Relaxed surfaces of LiGa2SbSe2 (I-4m2)

Miller indices refer to the conventional cell with roughly a = 4.1 Å, c = 17.8 Å. A slab's termination, or an adsorbate's site, needn't be the most stable one. Unless it was free, the lattice is the bulk crystal's, which may come from another functional.

A (116) slab (10 Ga, 5 Li, 5 Sb and 10 Se atoms), relaxed in r2SCAN+rVV10:
30
Lattice="5.8122 0 0 0 12.3989 0 0 0 22.6924" pbc="T T F"
Sb 4.25 10.524 6.731
Se 4.653 1.983 7.186
Se 4.128 6.236 7.177
Li 5.654 4.2 7.483
Ga 5.255 8.307 7.583
Ga 5.724 0.037 7.736
Ga 3.091 10.452 9.138
Li 3.138 2.142 9.181
Sb 1.469 8.363 9.215
Se 1.689 0.051 9.335
Se 1.509 4.136 9.315
Ga 2.849 6.162 9.265
Li 0.129 0.139 11.346
Ga 0.049 4.154 11.304
Sb 4.407 6.338 11.346
Se 4.403 10.479 11.253
Se 4.403 2.197 11.44
Ga 0.049 8.522 11.389
Se 1.689 0.226 13.358
Ga 2.849 6.514 13.427
Se 1.509 8.54 13.378
Sb 1.469 4.313 13.477
Li 3.138 10.533 13.512
Ga 3.091 2.224 13.555
Ga 5.724 0.24 14.956
Ga 5.255 4.368 15.109
Li 5.654 8.476 15.209
Se 4.128 6.44 15.515
Se 4.653 10.693 15.507
Sb 4.25 2.152 15.962

A (001) slab (8 Ga, 4 Li, 4 Sb and 8 Se atoms), relaxed in r2SCAN+rVV10:
24
Lattice="5.8122 0 0 0 5.8122 0 0 0 31.9123" pbc="T T F"
Li 0 0 7.765
Se 1.586 1.586 8.562
Se 4.226 4.226 8.562
Ga 2.906 0 9.963
Ga 0 2.906 9.963
Sb 4.372 1.44 11.545
Sb 1.44 4.372 11.545
Ga 0 0 13.139
Ga 2.906 2.906 13.1
Se 1.461 1.461 14.506
Se 4.351 4.351 14.506
Li 2.906 0 15.956
Li 0 2.906 15.956
Se 4.367 1.445 17.406
Se 1.445 4.367 17.406
Ga 0 0 18.812
Ga 2.906 2.906 18.773
Sb 1.466 1.466 20.368
Sb 4.346 4.346 20.368
Ga 2.906 0 21.949
Ga 0 2.906 21.949
Se 4.492 1.32 23.35
Se 1.32 4.492 23.35
Li 2.906 2.906 24.147

A (101) slab (8 Ga, 4 Li, 4 Sb and 8 Se atoms), relaxed in r2SCAN+rVV10 with the first 10 atoms held:
24
Lattice="4.1098 0 0 -2.0549 9.0525 0 0 0 29.318" pbc="T T F"
Sb 0 2.894 11.5
Li 2.055 7.187 12.5
Se 0 8.597 12.829
Ga 0 3.96 13.858
Se 2.055 5.31 14.173
Ga 2.055 0.428 15.145
Sb 0 1.961 15.502
Li 2.055 6.254 16.503
Se 0 7.664 16.832
Ga 0 3.027 17.861
Sb 0 3.9 7.099
Ga 2.055 2.523 7.818
Li 2.055 8.164 8.765
Se 2.055 0.433 8.98
Ga 0 4.756 9.639
Se 2.055 6.101 10.084
Ga 2.055 1.365 11.296
Se 2.055 4.356 18.191
Ga 0 8.412 19.214
Sb 0 0.966 19.481
Li 2.055 5.459 20.531
Se 0 6.748 20.787
Ga 0 2.488 21.557
Se 2.055 3.447 22.438

A (100) slab (10 Ga, 5 Li, 5 Sb and 10 Se atoms), relaxed in r2SCAN+rVV10:
30
Lattice="4.1098 0 0 0 17.6323 0 0 0 22.4996" pbc="T T F"
Sb 0 4.385 6.743
Se 0 16.142 6.866
Se 0 10.375 7.142
Li 2.055 9.107 7.415
Ga 2.055 14.967 7.51
Ga 2.055 3.175 7.712
Ga 0 5.823 8.998
Se 2.055 7.215 9.09
Li 0 17.593 9.109
Ga 0 11.459 9.165
Se 2.055 1.369 9.288
Sb 2.055 13.1 9.258
Ga 2.055 2.836 11.25
Sb 0 4.415 11.25
Li 2.055 8.615 11.25
Se 0 10.177 11.25
Ga 2.055 14.799 11.25
Se 0 16.205 11.25
Se 2.055 1.369 13.211
Sb 2.055 13.1 13.242
Ga 0 11.459 13.334
Se 2.055 7.215 13.409
Li 0 17.593 13.391
Ga 0 5.823 13.502
Ga 2.055 3.175 14.788
Ga 2.055 14.967 14.99
Li 2.055 9.107 15.084
Se 0 10.375 15.358
Se 0 16.142 15.634
Sb 0 4.385 15.757
